Relaxed structures from a DFT study of Y on Ga's site at the antiphase boundary on (110) in GaSb (F-43m)

They can include metastable forms, forms that only their symmetry keeps from distorting, and reference structures, such as a clean host or a free molecule. Many lattices were held, and may come from another functional. Learned potentials proposed many of the starting structures, and made any amorphous part.

A periodic cell with the fault and a point defect at one site (63 Ga, 64 Sb and 1 Y atoms), relaxed in r2SCAN:
128
Lattice="8.673 -6.1327 0 8.673 6.1327 0 0 0 34.7238" pbc="T T T"
Ga 6.509 -3 1.037
Ga 10.83 -3 1.036
Sb 4.322 -1.491 1.028
Sb 8.669 -1.465 1.037
Sb 13.017 -1.491 1.028
Ga 6.509 3.113 1.039
Ga 10.831 3.113 1.039
Sb 8.67 4.657 0.992
Ga 8.672 -6.079 3.146
Sb 6.516 -4.519 3.207
Sb 10.827 -4.519 3.206
Ga 8.671 0.048 3.22
Ga 4.294 0.066 3.168
Ga 13.048 0.065 3.168
Sb 6.479 1.552 3.19
Sb 10.864 1.553 3.19
Sb 8.673 4.523 5.197
Ga 6.445 -2.898 5.323
Ga 10.901 -2.899 5.323
Ga 6.468 3.086 5.343
Ga 10.879 3.086 5.343
Sb 8.673 -1.452 5.408
Sb 4.288 -1.394 5.367
Sb 13.059 -1.394 5.368
Sb 6.549 1.5 7.505
Sb 10.799 1.499 7.504
Sb 2.47 1.724 7.492
Sb 14.88 1.725 7.492
Y 8.675 -6.003 7.576
Ga 4.424 -0.066 7.698
Ga 8.674 -0.059 7.687
Ga 12.926 -0.065 7.698
Ga 4.306 -1.46 9.705
Ga 8.676 -1.477 9.664
Ga 13.047 -1.46 9.705
Ga 8.677 4.529 9.753
Sb 6.48 -2.985 9.908
Sb 10.873 -2.985 9.909
Sb 6.484 3.035 9.899
Sb 10.869 3.033 9.899
Sb 8.677 -0.081 11.942
Sb 4.301 -0.086 11.98
Sb 13.053 -0.086 11.979
Ga 2.149 1.446 11.983
Ga 6.479 1.406 11.991
Ga 10.875 1.406 11.992
Ga 15.206 1.446 11.982
Sb 8.677 6.02 11.977
Sb 6.515 -3.122 14.125
Sb 10.84 -3.121 14.125
Ga 4.327 -1.615 14.137
Ga 8.677 -1.585 14.125
Ga 13.029 -1.616 14.137
Sb 6.52 2.991 14.126
Sb 10.836 2.991 14.127
Ga 8.678 4.543 14.165
Sb 4.34 -0.063 16.29
Sb 8.678 -0.064 16.295
Sb 13.016 -0.063 16.29
Ga 2.173 1.471 16.288
Ga 6.511 1.465 16.291
Ga 10.845 1.464 16.291
Ga 15.183 1.471 16.288
Sb 8.678 6.075 16.321
Sb 6.506 -3.124 18.449
Sb 10.849 -3.124 18.45
Ga 4.339 -1.592 18.455
Ga 8.678 -1.599 18.455
Ga 13.016 -1.592 18.455
Sb 6.508 3.007 18.45
Sb 10.846 3.007 18.45
Ga 8.677 4.537 18.473
Sb 4.34 -0.053 20.616
Sb 8.676 -0.054 20.613
Sb 13.013 -0.053 20.616
Ga 2.172 1.479 20.614
Ga 6.508 1.478 20.613
Ga 10.845 1.477 20.613
Ga 15.181 1.479 20.614
Sb 8.676 6.081 20.626
Sb 6.507 -3.135 22.785
Sb 10.843 -3.135 22.784
Ga 4.338 -1.612 22.762
Ga 8.675 -1.61 22.761
Ga 13.012 -1.612 22.762
Sb 6.507 2.996 22.785
Sb 10.843 2.996 22.785
Ga 8.675 4.522 22.767
Sb 8.673 -6.099 24.86
Sb 4.336 0.032 24.859
Sb 8.673 0.033 24.86
Sb 13.01 0.032 24.859
Ga 6.504 -4.549 25.043
Ga 10.842 -4.549 25.043
Ga 6.504 1.582 25.043
Ga 10.842 1.582 25.043
Ga 6.502 -3.121 27.007
Ga 10.841 -3.121 27.006
Ga 6.502 3.011 27.006
Ga 10.84 3.011 27.006
Sb 4.334 -1.571 27.191
Sb 8.672 -1.571 27.191
Sb 13.009 -1.571 27.191
Sb 8.671 4.561 27.186
Ga 8.669 -6.06 29.277
Sb 6.501 -4.534 29.265
Sb 10.838 -4.535 29.265
Ga 4.332 0.073 29.286
Ga 8.669 0.071 29.29
Ga 13.007 0.073 29.287
Sb 6.501 1.596 29.265
Sb 10.838 1.596 29.265
Ga 6.498 -3.018 31.437
Ga 10.839 -3.018 31.436
Sb 4.331 -1.485 31.433
Sb 8.668 -1.489 31.435
Sb 13.006 -1.485 31.433
Ga 6.499 3.114 31.436
Ga 10.838 3.114 31.436
Sb 8.668 4.643 31.416
Ga 8.669 -6.076 33.564
Sb 6.5 -4.546 33.602
Sb 10.837 -4.546 33.601
Ga 4.329 0.052 33.595
Ga 8.669 0.055 33.591
Ga 13.008 0.052 33.595
Sb 6.5 1.581 33.599
Sb 10.837 1.581 33.599

A periodic cell with the fault and a point defect at one site (63 Ga, 64 Sb and 1 Y atoms), relaxed in r2SCAN:
128
Lattice="8.673 -6.1327 0 8.673 6.1327 0 0 0 34.7238" pbc="T T T"
Ga 6.541 -3.006 1.008
Ga 10.842 -3.009 0.971
Sb 4.361 -1.509 1.013
Sb 8.684 -1.457 1.03
Sb 12.999 -1.457 1.03
Ga 6.469 3.126 1.009
Ga 10.842 3.121 1.048
Sb 8.649 4.623 1.013
Sb 2.168 1.472 3.029
Sb 6.542 -4.499 3.193
Ga 4.358 0.007 3.176
Ga 17.324 0.007 3.176
Ga 8.629 0.12 3.176
Ga 13.055 0.119 3.175
Sb 6.468 1.634 3.194
Sb 10.842 1.595 3.221
Ga 6.446 -2.973 5.384
Sb 4.296 -1.454 5.407
Sb 8.471 -1.29 5.4
Sb 13.21 -1.29 5.399
Ga 10.841 3.132 5.389
Ga 6.563 3.159 5.385
Sb 8.713 4.679 5.408
Y 10.839 -3.022 5.477
Sb 6.525 -4.593 7.53
Sb 6.483 1.54 7.531
Sb 10.841 1.497 7.504
Ga 4.407 -0.141 7.741
Ga 8.631 -0.006 7.722
Ga 13.05 -0.006 7.722
Ga 8.602 5.992 7.741
Sb 2.168 1.292 7.799
Ga 4.388 -1.544 9.707
Ga 8.681 -1.468 9.677
Ga 13.002 -1.468 9.676
Ga 8.622 4.589 9.707
Sb 10.841 3.097 9.842
Sb 6.557 -3.058 9.904
Sb 10.842 -3.026 9.944
Sb 6.453 3.075 9.904
Sb 4.323 -0.088 11.946
Sb 8.68 -0.064 11.944
Sb 13.004 -0.063 11.944
Sb 8.687 6.044 11.947
Ga 6.488 1.428 11.989
Ga 15.196 1.428 11.989
Ga 2.168 1.46 12.026
Ga 10.842 1.471 11.96
Sb 6.509 -3.119 14.118
Ga 4.334 -1.593 14.121
Ga 8.676 -1.584 14.119
Ga 13.009 -1.584 14.118
Sb 6.503 3.014 14.118
Sb 10.843 3.009 14.121
Ga 8.678 4.539 14.123
Sb 10.842 -3.117 14.159
Sb 4.339 -0.055 16.284
Sb 8.671 -0.052 16.283
Sb 13.015 -0.053 16.283
Ga 2.17 1.473 16.307
Ga 6.504 1.481 16.282
Ga 10.843 1.471 16.281
Ga 15.181 1.481 16.282
Sb 8.673 6.078 16.285
Sb 6.507 -3.119 18.444
Ga 4.339 -1.589 18.445
Ga 8.673 -1.587 18.446
Ga 13.012 -1.587 18.446
Sb 6.505 3.014 18.444
Sb 10.843 3.014 18.439
Ga 8.674 4.543 18.445
Sb 10.843 -3.116 18.456
Sb 4.337 -0.05 20.607
Sb 8.674 -0.047 20.606
Sb 13.011 -0.047 20.607
Ga 2.169 1.482 20.612
Ga 6.505 1.482 20.606
Ga 10.843 1.484 20.604
Ga 15.18 1.482 20.606
Sb 8.675 6.083 20.607
Sb 6.507 -3.133 22.776
Sb 10.843 -3.131 22.776
Ga 4.338 -1.608 22.753
Ga 8.674 -1.606 22.752
Ga 13.011 -1.607 22.753
Sb 6.505 3 22.776
Sb 10.843 3 22.776
Ga 8.674 4.524 22.753
Sb 8.675 -6.097 24.85
Sb 4.338 0.035 24.85
Sb 8.674 0.037 24.85
Sb 13.012 0.037 24.85
Ga 6.507 -4.547 25.035
Ga 10.843 -4.546 25.03
Ga 6.505 1.586 25.035
Ga 10.843 1.586 25.035
Ga 6.507 -3.117 26.997
Ga 10.843 -3.115 26.987
Ga 6.505 3.015 26.997
Ga 10.843 3.015 26.999
Sb 4.339 -1.568 27.181
Sb 8.674 -1.567 27.181
Sb 13.011 -1.566 27.181
Sb 8.674 4.564 27.181
Sb 10.842 -4.534 29.237
Ga 8.673 -6.058 29.278
Sb 6.507 -4.53 29.255
Ga 4.339 0.076 29.278
Ga 8.672 0.077 29.28
Ga 13.012 0.078 29.28
Sb 6.505 1.603 29.256
Sb 10.842 1.599 29.257
Ga 6.509 -3.014 31.428
Ga 10.842 -3.011 31.395
Sb 4.337 -1.487 31.423
Sb 8.675 -1.479 31.426
Sb 13.01 -1.479 31.426
Ga 6.503 3.118 31.428
Ga 10.842 3.119 31.426
Sb 8.674 4.646 31.424
Sb 10.842 -4.544 33.546
Ga 8.679 -6.084 33.587
Sb 6.515 -4.555 33.586
Ga 4.332 0.049 33.586
Ga 8.679 0.065 33.588
Ga 13.005 0.065 33.587
Sb 6.495 1.578 33.586
Sb 10.842 1.599 33.596

A periodic cell with the fault and a point defect at one site (63 Ga, 64 Sb and 1 Y atoms), relaxed in r2SCAN:
128
Lattice="8.673 -6.1327 0 8.673 6.1327 0 0 0 34.7238" pbc="T T T"
Sb 8.67 4.504 0.821
Ga 6.462 -2.951 1.018
Ga 10.88 -2.951 1.018
Sb 4.299 -1.437 1.026
Sb 13.043 -1.436 1.026
Ga 6.471 3.061 1.006
Ga 10.871 3.062 1.006
Sb 8.671 -1.471 1.053
Sb 6.313 -4.38 3.234
Sb 11.027 -4.38 3.235
Ga 8.67 0.046 3.235
Ga 4.385 0.068 3.232
Ga 12.955 0.069 3.231
Sb 6.536 1.592 3.235
Sb 10.804 1.593 3.234
Y 8.67 -6.132 3.265
Ga 6.453 -2.924 5.433
Ga 10.889 -2.924 5.434
Sb 8.671 -1.459 5.421
Sb 4.293 -1.413 5.45
Sb 13.049 -1.412 5.449
Ga 6.465 3.075 5.454
Ga 10.876 3.075 5.454
Sb 8.671 4.491 5.696
Sb 2.159 1.525 7.523
Sb 15.184 1.525 7.522
Sb 6.469 1.448 7.551
Sb 10.875 1.448 7.551
Ga 4.287 -0.059 7.739
Ga 8.672 -0.064 7.693
Ga 13.056 -0.06 7.74
Ga 8.672 6.104 7.808
Ga 4.317 -1.498 9.69
Ga 8.673 -1.473 9.676
Ga 13.028 -1.498 9.69
Ga 8.672 4.663 9.748
Sb 6.505 -3.023 9.865
Sb 10.84 -3.023 9.866
Sb 6.515 3.085 9.865
Sb 10.83 3.086 9.864
Sb 4.335 -0.068 11.94
Sb 8.674 -0.072 11.944
Sb 13.013 -0.067 11.941
Ga 2.17 1.463 11.966
Ga 6.509 1.452 11.967
Ga 10.839 1.453 11.967
Ga 15.177 1.463 11.966
Sb 8.674 6.071 11.993
Sb 6.504 -3.113 14.113
Sb 10.846 -3.113 14.114
Ga 4.336 -1.581 14.115
Ga 8.675 -1.588 14.115
Ga 13.013 -1.581 14.115
Sb 6.505 3.016 14.113
Sb 10.844 3.016 14.113
Ga 8.675 4.544 14.146
Sb 4.338 -0.052 16.28
Sb 8.676 -0.051 16.276
Sb 13.013 -0.051 16.28
Ga 2.172 1.48 16.275
Ga 6.506 1.478 16.274
Ga 10.845 1.479 16.274
Ga 15.18 1.48 16.275
Sb 8.676 6.084 16.296
Sb 6.508 -3.116 18.435
Sb 10.845 -3.116 18.436
Ga 4.339 -1.588 18.44
Ga 8.676 -1.586 18.437
Ga 13.014 -1.587 18.44
Sb 6.509 3.014 18.436
Sb 10.844 3.014 18.436
Ga 8.676 4.545 18.448
Sb 4.339 -0.049 20.601
Sb 8.676 -0.05 20.599
Sb 13.014 -0.049 20.601
Ga 2.172 1.483 20.598
Ga 6.508 1.481 20.598
Ga 10.845 1.481 20.598
Ga 15.182 1.483 20.598
Sb 8.677 6.085 20.603
Ga 4.339 -1.61 22.745
Ga 8.676 -1.609 22.746
Ga 13.014 -1.61 22.745
Ga 8.676 4.522 22.742
Sb 6.508 -3.133 22.769
Sb 10.845 -3.133 22.769
Sb 6.509 2.997 22.769
Sb 10.844 2.997 22.769
Sb 8.676 -6.097 24.831
Sb 4.338 0.032 24.842
Sb 8.676 0.032 24.845
Sb 13.014 0.032 24.842
Ga 6.507 -4.549 25.027
Ga 10.845 -4.549 25.027
Ga 6.507 1.581 25.027
Ga 10.845 1.581 25.027
Ga 6.504 -3.121 26.992
Ga 10.847 -3.122 26.992
Ga 6.505 3.01 26.99
Ga 10.846 3.01 26.99
Sb 4.338 -1.57 27.174
Sb 8.676 -1.576 27.174
Sb 13.013 -1.57 27.174
Sb 8.675 4.56 27.154
Ga 8.675 -6.058 29.236
Sb 6.508 1.591 29.247
Sb 10.842 1.591 29.247
Sb 6.507 -4.532 29.252
Sb 10.842 -4.532 29.252
Ga 4.335 0.072 29.274
Ga 8.675 0.068 29.27
Ga 13.015 0.072 29.273
Ga 6.51 -3.012 31.425
Ga 10.837 -3.012 31.425
Sb 4.326 -1.499 31.413
Sb 8.674 -1.477 31.425
Sb 13.021 -1.499 31.412
Ga 6.511 3.103 31.42
Ga 10.836 3.104 31.42
Sb 8.674 4.646 31.367
Ga 8.672 -6.08 33.513
Sb 6.514 -4.53 33.595
Sb 10.83 -4.53 33.595
Ga 4.298 0.049 33.56
Ga 8.672 0.048 33.602
Ga 13.046 0.049 33.56
Sb 6.476 1.544 33.569
Sb 10.869 1.545 33.569

A periodic cell with the fault and a point defect at one site (63 Ga, 64 Sb and 1 Y atoms), relaxed in r2SCAN:
128
Lattice="8.673 -6.1327 0 8.673 6.1327 0 0 0 34.7238" pbc="T T T"
Y 10.841 -3.065 1.097
Ga 6.452 -2.995 1.068
Sb 4.299 -1.472 1.064
Sb 8.485 -1.315 1.061
Sb 13.195 -1.31 1.061
Ga 6.552 3.136 1.068
Ga 10.838 3.114 1.069
Sb 8.704 4.66 1.064
Sb 10.838 1.591 3.248
Sb 6.538 -4.503 3.274
Ga 4.374 -0.017 3.3
Ga 17.301 -0.018 3.299
Ga 8.626 0.112 3.279
Ga 13.051 0.113 3.281
Sb 6.466 1.628 3.274
Sb 2.165 1.407 3.523
Sb 8.676 -1.443 5.441
Sb 13.002 -1.443 5.443
Ga 10.839 3.136 5.409
Ga 6.541 -3.002 5.454
Ga 10.839 -2.978 5.502
Sb 4.367 -1.511 5.473
Ga 6.463 3.13 5.454
Sb 8.638 4.621 5.473
Sb 6.493 1.481 7.54
Sb 10.84 1.506 7.524
Sb 15.189 1.481 7.54
Sb 2.167 1.509 7.576
Ga 4.327 -0.062 7.716
Ga 8.679 -0.051 7.711
Ga 13.002 -0.049 7.711
Ga 8.681 6.069 7.716
Ga 4.332 -1.488 9.681
Ga 8.678 -1.48 9.679
Ga 13.006 -1.48 9.678
Ga 8.679 4.645 9.681
Sb 6.508 -3.031 9.86
Sb 10.842 -3.03 9.904
Sb 6.503 3.102 9.86
Sb 10.842 3.094 9.866
Sb 4.34 -0.068 11.939
Sb 8.672 -0.066 11.938
Sb 13.016 -0.066 11.938
Sb 8.674 6.065 11.939
Ga 2.17 1.454 11.986
Ga 6.505 1.461 11.961
Ga 10.844 1.452 11.963
Ga 15.182 1.462 11.96
Sb 6.509 -3.115 14.108
Sb 10.845 -3.112 14.12
Ga 4.341 -1.585 14.109
Ga 8.675 -1.583 14.11
Ga 13.014 -1.583 14.11
Sb 6.507 3.018 14.108
Sb 10.845 3.018 14.105
Ga 8.675 4.548 14.109
Sb 4.34 -0.051 16.272
Sb 8.677 -0.049 16.271
Sb 13.014 -0.049 16.271
Ga 2.172 1.48 16.273
Ga 6.508 1.48 16.269
Ga 10.845 1.482 16.267
Ga 15.183 1.48 16.269
Sb 8.677 6.082 16.271
Sb 6.51 -3.116 18.428
Sb 10.846 -3.115 18.428
Ga 4.341 -1.587 18.433
Ga 8.677 -1.585 18.432
Ga 13.014 -1.585 18.433
Sb 6.508 3.017 18.428
Sb 10.846 3.017 18.429
Ga 8.677 4.546 18.431
Sb 4.34 -0.048 20.593
Sb 8.676 -0.046 20.592
Sb 13.014 -0.046 20.593
Ga 2.172 1.482 20.583
Ga 6.508 1.484 20.59
Ga 10.845 1.485 20.592
Ga 15.183 1.484 20.59
Sb 8.677 6.084 20.592
Sb 10.844 -3.13 22.746
Ga 4.34 -1.609 22.739
Ga 8.675 -1.607 22.737
Ga 13.014 -1.607 22.738
Ga 8.676 4.524 22.738
Sb 6.508 -3.133 22.76
Sb 6.507 3 22.76
Sb 10.844 3 22.764
Sb 8.675 -6.099 24.835
Sb 4.339 0.034 24.835
Sb 8.673 0.036 24.836
Sb 13.014 0.036 24.836
Ga 6.509 -4.546 25.019
Ga 10.844 -4.547 24.994
Ga 6.505 1.587 25.019
Ga 10.844 1.581 25.021
Ga 10.843 -3.113 26.945
Ga 6.51 -3.12 26.984
Ga 6.501 3.013 26.984
Ga 10.843 3.01 26.983
Sb 4.336 -1.574 27.165
Sb 8.676 -1.566 27.168
Sb 13.009 -1.565 27.169
Sb 8.676 4.557 27.164
Sb 6.517 -4.546 29.237
Sb 10.841 -4.533 29.189
Sb 6.493 1.587 29.237
Sb 10.841 1.609 29.249
Ga 8.68 -6.07 29.264
Ga 4.33 0.064 29.265
Ga 8.678 0.081 29.269
Ga 13.005 0.081 29.27
Ga 10.839 -3.017 31.347
Ga 6.541 -3.018 31.393
Sb 4.363 -1.523 31.397
Sb 8.682 -1.464 31.423
Sb 12.998 -1.465 31.422
Ga 6.466 3.114 31.394
Ga 10.84 3.111 31.437
Sb 8.644 4.609 31.397
Sb 2.164 1.436 33.38
Sb 6.538 -4.5 33.586
Ga 4.366 -0.005 33.559
Ga 17.309 -0.005 33.558
Ga 8.627 0.116 33.571
Ga 13.05 0.117 33.568
Sb 6.466 1.631 33.586
Sb 10.838 1.594 33.613
